Relaxed structures from a DFT study of these cases:
- an O vacancy with added NH near the interface of amorphous HfO2 on amorphous InGa3Zn2O8
- an O vacancy near the interface of amorphous HfO2 on amorphous InGa3Zn2O8

They can include metastable forms and reference structures, such as a clean host or a free molecule. Learned potentials proposed many of the starting structures, and made any amorphous part.

A periodic cell (Ga30HHf40In10NO159Zn20, charge +4), relaxed in r2SCAN:
261
Lattice="11 0 0 0 11 0 0 0 25.96" pbc="T T T"
O 6.326 8.371 0.012
Ga 0.864 4.833 0.211
O 0.598 1.321 0.384
Ga 1.808 9.347 0.553
O 4.528 5.725 0.731
O 4.291 10.986 0.657
O 0.472 8.093 0.87
O 3.45 8.448 0.897
Zn 4.747 1.891 0.982
O 10.27 5.834 0.974
In 9.715 2.425 1.09
O 7.647 9.95 1.337
Zn 7.242 0.833 1.725
O 1.841 5.51 1.683
O 7.184 5.859 1.697
Zn 7.083 7.95 1.769
In 9.813 9.79 1.81
O 1.069 10.375 1.94
Ga 1.397 1.298 2.13
O 6.227 2.601 2.144
Zn 5.714 4.566 2.085
Ga 4.498 9.767 2.084
O 3.153 2.031 2.18
Ga 0.53 6.767 2.285
O 8.965 7.792 2.323
O 0.58 3.044 2.385
O 9.303 0.825 2.45
O 8.862 3.705 2.547
Ga 8.9 5.593 2.529
In 3.487 6.762 2.455
Zn 2.631 3.844 2.704
O 5.244 8.079 2.844
O 5.783 0.066 2.981
O 1.734 7.863 3.15
O 4.252 4.888 3.377
O 3.368 10.165 3.49
O 10.585 5.805 3.57
Zn 4.051 1.014 3.702
Zn 7.562 2.825 3.666
Ga 1.515 9.669 3.729
Ga 0.172 4.073 3.906
O 10.304 9.615 3.958
O 1.16 0.756 4.058
O 8.159 6.036 4.274
In 10.069 0.773 4.491
In 9.038 7.943 4.495
Ga 6.733 10.641 4.487
O 1.909 4.274 4.567
Ga 5.44 7.875 4.711
O 7.087 8.879 4.704
O 8.001 0.983 4.921
O 3.475 6.908 4.857
O 10.22 2.955 5.013
O 6.606 3.522 5.141
Ga 3.48 5.062 5.168
O 3.669 1.968 5.266
Ga 7.2 5.18 5.542
O 1.624 9.342 5.59
O 5.866 6.412 5.708
O 5.857 0.244 5.992
In 1.881 1.226 6.011
Ga 2.756 8.035 6.107
Zn 5.038 2.891 6.178
O 4.571 8.688 6.355
O 10.783 0.309 6.534
O 9.724 7.892 6.451
Zn 0.008 9.3 6.664
Ga 7.44 1.127 6.76
Ga 10.407 3.379 6.787
O 4.06 4.519 6.849
Ga 4.728 10.378 7.125
O 1.018 2.631 7.305
O 10.503 5.125 7.279
O 7.915 5.189 7.265
O 3.026 0.035 7.395
Zn 5.636 7.205 7.411
O 9.033 2.299 7.543
O 6.256 2.305 7.609
Ga 9.104 6.604 7.607
O 2.018 7.422 7.677
O 8.269 10.748 7.77
Ga 9.898 0.603 8.179
Zn 0.928 5.858 8.204
O 7.383 7.633 8.225
O 0.37 9.816 8.645
In 7.663 3.614 8.651
O 5.738 10.418 8.667
Ga 4.186 4.666 8.774
Ga 7.439 9.402 8.836
O 4.53 6.665 8.909
Ga 2.17 10.344 8.877
Zn 1.746 2.65 9.001
Zn 5.425 1.58 9.22
O 3.761 2.848 9.165
O 10.182 6.885 9.199
Ga 2.821 7.393 9.409
O 5.991 4.626 9.559
O 2.354 5.45 9.552
O 3.428 9.181 9.558
O 1.918 0.777 9.959
O 9.874 1.005 10.002
Ga 10.706 8.662 9.979
O 7.131 2.069 10.11
O 8.936 9.323 10.107
In 6.318 6.627 10.181
O 8.848 4.145 10.438
O 6.412 8.802 10.479
O 1.324 7.814 10.583
Ga 4.872 9.895 10.579
Ga 9.548 5.869 10.668
O 4.806 0.726 10.807
O 1.134 3.155 10.751
Ga 8.287 0.916 10.983
Zn 0.438 0.405 11.084
In 3.226 2.002 11.227
O 8.141 6.848 11.202
Ga 1.822 4.849 11.356
Zn 7.313 3.529 11.552
O 3.497 4.04 11.665
O 10.963 5.332 11.687
Ga 7.957 8.793 11.656
O 0.064 9.581 11.846
In 10.296 3.141 12.034
O 5.168 6.634 11.97
O 7.662 10.668 12.184
O 4.527 9.4 12.342
O 8.365 2.072 12.481
Ga 4.716 4.987 12.547
Ga 1.133 8.042 12.472
O 10.962 1.254 12.768
O 2.1 6.321 12.809
O 2.758 0.931 12.943
N 6.311 4.089 12.985
Zn 5.692 8.105 13.173
O 1.223 3.679 13.351
O 10.603 7.425 13.444
O 7.596 8.262 13.376
Zn 10.384 10.435 13.443
Zn 3.413 10.218 13.586
O 9.64 4.229 13.792
Hf 0.239 5.51 13.876
O 2.103 8.63 14.03
Hf 7.377 0.764 14.059
Hf 1.473 1.892 14.138
O 4.261 5.18 14.406
Zn 9.062 7.72 14.562
O 5.602 1.969 14.666
Hf 3.167 6.918 14.693
O 8.912 10.62 14.691
H 7.491 5.706 14.756
O 4.937 7.904 14.945
Hf 5.637 3.918 15.089
O 0.553 10.914 15.088
O 8.354 2.072 15.326
O 6.119 10.592 15.259
O 1.676 5.658 15.361
O 7.331 5.073 15.469
O 3.29 10.505 15.499
O 0.083 2.37 15.621
O 2.918 2.352 15.55
O 10.132 5.854 15.649
Hf 9.36 3.905 15.831
Hf 9.864 0.817 16.093
O 7.988 7.866 16.139
Hf 4.576 0.873 16.167
Hf 1.551 9.471 16.154
Hf 6.172 8.84 16.415
O 2.68 7.678 16.582
O 10.968 8.109 16.666
O 5.52 3.975 17.059
Hf 0.709 6.221 17.079
Hf 1.831 3.001 17.199
O 0.031 4.111 17.157
O 10.11 10.383 17.503
O 5.964 1.209 17.611
O 8.447 4.322 17.601
O 5.485 7.204 17.565
Hf 9.139 8.496 17.772
O 4.9 9.769 17.811
O 3.514 1.89 17.923
O 9.497 1.875 17.854
Hf 6.86 5.651 17.885
O 7.472 9.675 17.898
O 2.165 10.073 17.889
O 2.248 4.823 18.029
Hf 3.666 8.114 18.42
O 1.028 1.705 18.494
O 8.233 6.874 18.717
Hf 5.287 2.832 18.823
Hf 10.024 3.676 18.93
O 10.755 5.785 18.912
O 1.663 7.516 18.982
Hf 10.108 0.457 19.233
Hf 6.443 10.958 19.229
Hf 2.686 0.486 19.335
O 6.068 4.793 19.459
O 10.151 8.435 19.556
O 3.844 6.486 19.692
O 6.93 2.097 19.808
Hf 1.79 5.619 19.92
O 4.646 0.927 19.996
O 3.278 9.427 20.082
O 8.397 10.807 20.101
O 8.786 4.559 20.22
O 0.782 10.785 20.179
O 0.724 3.891 20.29
O 4.2 3.442 20.442
O 9.85 2.11 20.462
Hf 9.483 6.512 20.463
Hf 0.971 8.775 20.532
O 6.161 9.753 20.928
O 2.35 1.627 21.109
Hf 4.752 5.326 21.201
Hf 7.623 3.253 21.314
O 0.428 6.787 21.283
O 8.076 7.695 21.331
Hf 0.547 2.305 21.553
O 2.678 5.588 21.749
Hf 8.129 9.64 21.802
Hf 4.386 9.045 21.863
Hf 4.194 2.006 22.002
O 6.642 4.891 22.009
O 5.316 7.181 22.026
O 10.291 9.467 21.95
O 2.299 8.433 22.154
O 9.153 5.684 22.444
O 6.212 2.152 22.51
O 4.211 10.959 22.512
O 4.235 3.979 22.91
Hf 7.25 6.669 22.939
O 8.693 2.814 22.967
O 0.471 3.491 23.14
Hf 1.627 6.766 23.092
O 0.428 0.938 23.229
O 7.224 8.703 23.501
O 8.676 10.772 23.492
Hf 10.677 10.151 23.759
Hf 9.64 4.391 23.908
O 3.157 1.716 24.012
O 0.336 8.198 23.995
O 4.298 8.923 24.017
Hf 7.078 2.185 24.406
O 3.111 6.358 24.416
O 0.319 5.788 24.54
O 5.805 5.961 24.468
Hf 3.91 10.861 24.55
O 6.054 0.304 24.661
Hf 1.259 2.178 24.672
O 8.504 6.493 24.714
Hf 4.127 4.476 24.809
O 1.905 10.292 24.953
O 8.036 3.874 25.124
Hf 7.495 9.967 25.121
Hf 4.636 7.451 25.344
O 5.412 2.993 25.406
Hf 10.184 7.344 25.41
O 10.669 3.489 25.54
O 2.327 3.81 25.494
O 9.577 9.407 25.519
Zn 7.186 5.448 25.803
O 8.154 1.215 25.919

A periodic cell (Ga30HHf40In10NO159Zn20, charge +4), relaxed in r2SCAN:
261
Lattice="11 0 0 0 11 0 0 0 25.96" pbc="T T T"
O 6.328 8.359 0.008
Ga 0.855 4.837 0.208
O 0.577 1.313 0.381
Ga 1.803 9.335 0.549
O 4.521 5.719 0.723
O 4.288 10.979 0.658
O 0.499 8.053 0.839
O 3.449 8.443 0.897
Zn 4.731 1.89 0.975
O 10.251 5.829 0.974
In 9.697 2.421 1.084
O 7.626 9.951 1.341
Zn 7.221 0.832 1.722
O 1.829 5.499 1.686
O 7.181 5.855 1.681
Zn 7.079 7.943 1.769
In 9.793 9.801 1.813
O 1.042 10.357 1.933
Ga 1.379 1.287 2.121
O 6.217 2.591 2.137
Zn 5.712 4.559 2.077
Ga 4.49 9.76 2.082
O 3.137 2.017 2.172
Ga 0.517 6.761 2.283
O 8.972 7.801 2.308
O 0.567 3.031 2.386
In 3.474 6.754 2.448
O 9.289 0.826 2.456
Ga 8.896 5.579 2.513
O 8.858 3.695 2.551
Zn 2.613 3.83 2.693
O 5.24 8.07 2.835
O 5.769 0.06 2.986
O 1.719 7.855 3.149
O 4.242 4.871 3.36
O 3.352 10.154 3.482
O 10.575 5.798 3.571
Zn 4.037 1.004 3.695
Zn 7.552 2.815 3.657
Ga 1.501 9.662 3.723
Ga 0.159 4.063 3.902
O 10.292 9.612 3.966
O 1.153 0.744 4.054
O 8.143 6.04 4.247
In 10.065 0.768 4.492
In 9.035 7.934 4.483
Ga 6.727 10.632 4.483
O 1.896 4.263 4.565
Ga 5.44 7.865 4.694
O 7.086 8.87 4.697
O 3.475 6.888 4.838
O 7.999 0.966 4.927
O 10.212 2.946 5.019
O 6.593 3.521 5.12
Ga 3.476 5.04 5.145
O 3.666 1.957 5.262
Ga 7.198 5.173 5.517
O 1.612 9.326 5.584
O 5.872 6.409 5.698
O 5.857 0.224 5.994
In 1.881 1.224 6.006
Ga 2.75 8.019 6.079
Zn 5.042 2.877 6.17
O 4.559 8.677 6.329
O 10.79 0.295 6.538
O 9.706 7.878 6.454
Zn 0.001 9.282 6.658
Ga 7.445 1.096 6.763
Ga 10.399 3.35 6.795
O 4.055 4.514 6.83
Ga 4.716 10.361 7.115
O 7.944 5.163 7.226
O 1.022 2.628 7.31
O 10.515 5.099 7.301
O 3.015 0.017 7.391
Zn 5.616 7.205 7.386
O 6.269 2.284 7.597
O 9.036 2.262 7.551
Ga 9.126 6.567 7.597
O 2.008 7.399 7.652
O 8.277 10.715 7.779
Zn 1.008 5.783 8.124
Ga 9.909 0.568 8.187
O 7.362 7.583 8.266
In 7.657 3.605 8.627
O 5.736 10.339 8.646
Ga 4.194 4.661 8.748
O 0.345 9.795 8.654
Ga 7.428 9.374 8.817
O 4.505 6.679 8.881
Ga 2.151 10.338 8.873
Zn 1.751 2.638 9.007
O 3.76 2.855 9.147
Zn 5.418 1.593 9.203
O 10.133 6.88 9.221
Ga 2.799 7.388 9.393
O 5.998 4.656 9.495
O 2.367 5.436 9.537
O 3.4 9.169 9.56
O 1.907 0.768 9.956
O 9.871 0.955 10.016
Ga 10.702 8.649 10.013
O 7.092 2.144 10.145
In 6.287 6.651 10.13
O 8.912 9.255 10.137
O 8.952 4.043 10.345
O 6.436 8.802 10.5
Ga 9.659 5.733 10.596
O 1.313 7.785 10.579
Ga 4.851 9.88 10.571
O 4.789 0.702 10.746
O 1.211 3.135 10.787
Ga 8.296 1.053 10.985
Zn 0.449 0.403 11.111
In 3.252 1.999 11.213
O 8.092 6.419 11.264
Ga 1.89 4.853 11.361
Zn 7.405 3.621 11.56
O 3.559 4.04 11.663
O 0.024 5.281 11.696
Ga 7.896 9.115 11.684
O 0.061 9.577 11.834
O 5.207 6.626 11.935
In 10.407 3.114 12.112
H 7.997 6.858 12.172
O 7.574 10.84 12.201
O 4.57 9.365 12.331
O 8.471 2.148 12.493
Ga 4.771 4.989 12.547
Ga 1.161 8.042 12.469
O 0.088 1.244 12.826
O 2.134 6.321 12.799
O 2.926 0.947 12.969
N 6.383 4.125 13.018
O 7.719 8.037 13.128
Zn 5.737 8.063 13.175
O 1.283 3.669 13.414
O 10.63 7.403 13.393
Zn 10.433 10.409 13.475
Zn 3.526 10.205 13.62
O 9.711 4.242 13.825
Hf 0.295 5.517 13.887
O 2.152 8.651 14.007
Hf 7.445 0.92 14.111
Hf 1.645 1.887 14.166
O 4.304 5.288 14.373
Zn 9.072 7.59 14.57
O 5.76 2.114 14.704
Hf 3.201 6.975 14.697
O 8.935 10.728 14.684
O 4.966 8.007 14.93
O 0.538 10.786 15.054
Hf 5.672 4.077 15.166
O 6.147 10.687 15.255
O 8.518 2.192 15.351
O 1.692 5.728 15.369
O 3.122 2.519 15.515
O 3.302 10.63 15.508
O 10.09 6.004 15.619
O 7.277 5.136 15.654
O 0.509 2.127 15.838
Hf 9.108 4.175 15.81
Hf 9.962 0.872 16.116
Hf 4.606 1.021 16.125
O 8.002 8.051 16.065
Hf 1.589 9.486 16.17
Hf 6.178 8.924 16.428
O 2.751 7.733 16.586
O 0.014 8.149 16.701
O 10.949 4.133 17.018
O 5.374 3.994 17.123
Hf 0.691 6.238 17.081
Hf 1.856 3.018 17.181
O 5.499 7.228 17.545
O 10.103 10.419 17.515
O 5.947 1.234 17.627
O 8.421 4.3 17.733
Hf 9.146 8.54 17.741
O 3.489 1.872 17.902
O 9.53 1.862 17.89
Hf 6.825 5.65 17.874
O 7.477 9.711 17.93
O 4.931 9.756 17.91
O 2.141 10.149 17.899
O 2.175 4.86 18.02
Hf 3.693 8.111 18.441
O 1.038 1.869 18.629
O 8.239 6.891 18.654
Hf 5.26 2.842 18.855
Hf 10.075 3.665 18.89
O 10.751 5.783 18.886
O 1.669 7.531 18.979
Hf 6.404 10.956 19.243
Hf 2.651 0.536 19.346
Hf 10.06 0.457 19.275
O 6.066 4.781 19.488
O 10.149 8.456 19.543
O 3.852 6.475 19.685
O 6.911 2.094 19.824
Hf 1.783 5.64 19.926
O 4.613 0.95 20.015
O 3.246 9.43 20.098
O 8.36 10.82 20.135
O 8.815 4.563 20.224
O 0.762 10.808 20.182
O 4.143 3.457 20.445
O 0.691 3.956 20.357
Hf 9.483 6.531 20.422
O 9.815 2.129 20.486
Hf 0.978 8.795 20.522
O 6.139 9.754 20.95
O 2.333 1.633 21.161
Hf 4.75 5.321 21.206
Hf 7.644 3.246 21.3
O 0.42 6.811 21.265
O 8.069 7.692 21.317
Hf 0.529 2.33 21.555
O 2.677 5.615 21.753
Hf 8.113 9.638 21.814
Hf 4.364 9.051 21.869
O 10.27 9.485 21.946
Hf 4.179 2.011 22.015
O 6.646 4.883 22.011
O 5.311 7.183 22.024
O 2.278 8.447 22.171
O 9.155 5.668 22.406
O 6.208 2.158 22.508
O 4.194 10.963 22.52
O 4.229 3.985 22.912
Hf 7.235 6.662 22.919
O 8.681 2.822 22.984
Hf 1.613 6.773 23.092
O 0.409 0.944 23.236
O 0.457 3.496 23.159
O 7.241 8.684 23.515
O 8.659 10.776 23.503
Hf 10.659 10.159 23.757
Hf 9.623 4.395 23.93
O 3.151 1.72 24.031
O 0.299 8.198 23.983
O 4.297 8.923 24.019
Hf 7.068 2.179 24.402
O 3.1 6.364 24.416
O 0.312 5.794 24.544
O 5.802 5.961 24.461
Hf 3.896 10.861 24.555
O 6.042 0.302 24.657
Hf 1.245 2.178 24.673
O 8.523 6.425 24.67
Hf 4.112 4.476 24.813
O 1.897 10.282 24.951
Hf 7.482 9.97 25.131
O 8.036 3.847 25.159
Hf 4.633 7.449 25.34
O 5.403 2.995 25.404
Hf 10.169 7.348 25.41
O 10.661 3.491 25.546
O 2.317 3.811 25.499
O 9.565 9.402 25.532
Zn 7.169 5.433 25.79
O 8.142 1.195 25.918

A periodic cell (Ga30HHf40In10NO159Zn20, charge +4), relaxed in r2SCAN:
261
Lattice="11 0 0 0 11 0 0 0 25.96" pbc="T T T"
O 6.33 8.35 0.009
Ga 0.857 4.833 0.211
O 0.586 1.319 0.388
Ga 1.807 9.338 0.555
O 4.528 5.719 0.723
O 4.296 10.984 0.66
O 0.492 8.064 0.845
O 3.455 8.445 0.897
Zn 4.739 1.894 0.978
O 10.257 5.83 0.974
In 9.703 2.422 1.093
O 7.629 9.949 1.34
Zn 7.228 0.832 1.729
O 1.838 5.503 1.683
O 7.19 5.861 1.686
Zn 7.082 7.947 1.775
In 9.801 9.798 1.817
O 1.055 10.364 1.938
Ga 1.39 1.294 2.129
O 6.215 2.603 2.147
Zn 5.715 4.569 2.08
Ga 4.5 9.766 2.087
O 3.148 2.028 2.18
Ga 0.526 6.764 2.282
O 8.974 7.803 2.32
O 0.576 3.039 2.392
O 9.296 0.824 2.458
Ga 8.902 5.582 2.526
In 3.483 6.762 2.454
O 8.856 3.697 2.555
Zn 2.634 3.843 2.705
O 5.245 8.077 2.845
O 5.782 0.068 2.998
O 1.731 7.858 3.147
O 4.255 4.895 3.376
O 3.362 10.163 3.485
O 10.586 5.8 3.569
Zn 4.045 1.012 3.7
Zn 7.552 2.822 3.666
Ga 1.512 9.662 3.731
Ga 0.183 4.073 3.912
O 10.308 9.618 3.966
O 1.166 0.751 4.057
O 8.157 6.04 4.265
In 10.078 0.781 4.494
In 9.043 7.944 4.493
Ga 6.74 10.646 4.501
O 1.922 4.273 4.57
Ga 5.443 7.874 4.709
O 7.091 8.881 4.706
O 8.013 0.988 4.93
O 3.481 6.913 4.868
O 10.241 2.96 5.031
O 6.615 3.523 5.15
Ga 3.49 5.066 5.172
O 3.682 1.948 5.279
Ga 7.214 5.183 5.545
O 1.637 9.34 5.595
O 5.875 6.411 5.705
O 5.882 0.254 6.013
In 1.889 1.207 6.018
Ga 2.769 8.036 6.128
Zn 5.05 2.884 6.184
O 9.741 7.89 6.447
O 4.586 8.696 6.356
O 10.795 0.309 6.534
Zn 0.018 9.303 6.665
Ga 7.473 1.139 6.773
Ga 10.44 3.383 6.803
O 4.071 4.51 6.852
Ga 4.74 10.384 7.129
O 1.04 2.611 7.327
O 10.542 5.125 7.311
O 7.943 5.198 7.263
O 3.037 0.028 7.409
Zn 5.67 7.224 7.4
O 6.288 2.325 7.62
O 9.062 2.301 7.555
Ga 9.142 6.603 7.61
O 2.043 7.431 7.708
O 8.296 10.762 7.793
Ga 9.938 0.604 8.197
O 7.405 7.646 8.233
Zn 0.956 5.868 8.259
O 0.384 9.834 8.649
In 7.714 3.628 8.669
O 5.75 10.443 8.674
Ga 4.219 4.673 8.776
Ga 7.467 9.415 8.849
O 4.564 6.662 8.883
Ga 2.19 10.337 8.898
Zn 1.783 2.64 9.014
Zn 5.456 1.579 9.204
O 3.802 2.848 9.172
O 10.207 6.902 9.207
Ga 2.865 7.392 9.44
O 6.024 4.625 9.578
O 2.403 5.456 9.592
O 3.463 9.184 9.578
O 1.961 0.77 9.984
O 9.922 1.021 10.024
Ga 10.731 8.681 9.992
O 7.166 2.034 10.107
O 8.961 9.337 10.12
In 6.34 6.651 10.169
O 8.895 4.139 10.421
O 6.451 8.835 10.483
O 1.349 7.839 10.59
Ga 4.905 9.917 10.578
Ga 9.573 5.858 10.661
O 4.859 0.755 10.81
O 1.23 3.145 10.779
Ga 8.341 0.885 11
Zn 0.49 0.429 11.136
In 3.274 2.031 11.24
O 8.161 6.844 11.2
Ga 1.893 4.838 11.416
Zn 7.198 3.414 11.534
O 3.606 4.061 11.717
O 10.994 5.309 11.674
Ga 7.992 8.793 11.674
O 5.058 6.79 11.863
O 0.074 9.604 11.852
In 10.295 3.158 12
O 7.73 10.656 12.222
O 4.591 9.505 12.366
O 8.353 2.088 12.472
Ga 4.789 5.132 12.526
Ga 1.131 8.055 12.478
O 10.967 1.302 12.799
O 2.107 6.335 12.814
O 2.806 0.935 12.941
N 6.483 4.409 12.959
H 7.134 5.194 13.045
Zn 5.688 8.14 13.159
O 1.272 3.715 13.345
O 10.588 7.416 13.4
O 7.596 8.204 13.371
Zn 10.362 10.418 13.462
Zn 3.436 10.23 13.629
O 9.684 4.208 13.801
Hf 0.246 5.518 13.862
O 2.128 8.649 14.021
Hf 7.407 0.815 14.09
Hf 1.539 1.932 14.12
O 4.289 5.261 14.366
Zn 8.972 7.5 14.57
O 5.705 2.079 14.651
Hf 3.167 6.942 14.7
O 8.912 10.679 14.738
O 4.918 7.987 14.925
O 0.532 10.823 15.037
Hf 5.696 4.04 15.096
O 8.451 2.145 15.329
O 6.106 10.651 15.254
O 1.649 5.695 15.359
O 3.023 2.466 15.492
O 3.297 10.594 15.527
O 7.301 5.085 15.634
O 10.053 5.972 15.603
O 0.385 2.207 15.773
Hf 9.114 4.103 15.805
Hf 9.926 0.862 16.11
Hf 4.577 1.026 16.091
O 7.95 7.928 16.143
Hf 1.552 9.486 16.158
Hf 6.156 8.891 16.412
O 2.692 7.706 16.586
O 10.977 8.133 16.688
O 10.934 4.146 17.043
O 5.372 3.967 17.056
Hf 0.669 6.23 17.07
Hf 1.812 3.013 17.151
O 5.458 7.203 17.52
O 10.128 10.408 17.51
O 5.91 1.212 17.607
O 8.42 4.291 17.729
Hf 9.134 8.534 17.744
Hf 6.834 5.655 17.815
O 3.466 1.889 17.889
O 9.496 1.856 17.883
O 4.946 9.71 17.938
O 7.482 9.733 17.886
O 2.153 10.114 17.894
O 2.16 4.846 18.012
Hf 3.661 8.105 18.426
O 1.007 1.829 18.579
O 8.216 6.885 18.675
Hf 5.246 2.844 18.814
Hf 10.049 3.661 18.892
O 10.735 5.783 18.894
O 1.646 7.525 18.986
Hf 6.389 10.947 19.226
Hf 2.639 0.529 19.327
Hf 10.053 0.45 19.262
O 6.037 4.795 19.427
O 10.132 8.452 19.545
O 3.829 6.465 19.669
O 6.893 2.093 19.799
Hf 1.761 5.628 19.917
O 4.597 0.938 19.996
O 3.23 9.42 20.099
O 8.349 10.809 20.121
O 8.79 4.559 20.229
O 0.753 10.804 20.176
O 0.677 3.937 20.345
O 4.154 3.448 20.43
Hf 9.469 6.528 20.422
O 9.801 2.119 20.483
Hf 0.967 8.79 20.527
O 6.132 9.752 20.946
O 2.321 1.638 21.14
Hf 4.742 5.315 21.178
Hf 7.63 3.221 21.295
O 0.407 6.804 21.271
O 8.06 7.692 21.321
Hf 0.515 2.318 21.557
O 2.669 5.608 21.74
Hf 8.101 9.638 21.81
Hf 4.355 9.049 21.863
O 10.263 9.481 21.945
Hf 4.172 2.005 21.997
O 6.637 4.877 21.974
O 5.3 7.176 22.013
O 2.27 8.441 22.174
O 9.143 5.66 22.402
O 6.201 2.148 22.502
O 4.185 10.96 22.514
O 4.222 3.979 22.899
Hf 7.219 6.654 22.911
O 8.675 2.815 22.982
Hf 1.609 6.765 23.088
O 0.405 0.937 23.237
O 0.451 3.489 23.156
O 7.232 8.677 23.514
O 8.651 10.771 23.5
Hf 10.653 10.152 23.755
Hf 9.618 4.389 23.929
O 3.147 1.718 24.023
O 0.301 8.194 23.985
O 4.296 8.922 24.017
Hf 7.067 2.173 24.402
O 3.102 6.358 24.41
O 0.309 5.789 24.542
O 5.801 5.955 24.454
Hf 3.898 10.861 24.552
O 6.042 0.296 24.654
Hf 1.245 2.175 24.672
O 8.524 6.422 24.662
Hf 4.112 4.47 24.799
O 1.901 10.284 24.956
Hf 7.478 9.961 25.131
O 8.026 3.85 25.151
Hf 4.63 7.447 25.339
O 5.4 2.99 25.399
Hf 10.17 7.344 25.409
O 10.656 3.49 25.547
O 2.316 3.81 25.492
O 9.561 9.397 25.527
Zn 7.169 5.438 25.793
O 8.139 1.202 25.923
